Relaxed structures: bilayer LuSe3

The layers stand free in vacuum.

One layer alone (2 Lu and 6 Se atoms), relaxed in r2SCAN+rVV10:
8
Lattice="3.8559 0 0 0 3.8554 0 0 0 34.56" pbc="T T F"
Se 0.964 0 19.045
Se 2.892 1.928 19.046
Lu 2.892 0 21.37
Se 0.964 1.928 22.206
Se 2.892 0 24.312
Lu 0.964 1.928 25.148
Se 0.964 0 27.474
Se 2.892 1.928 27.474
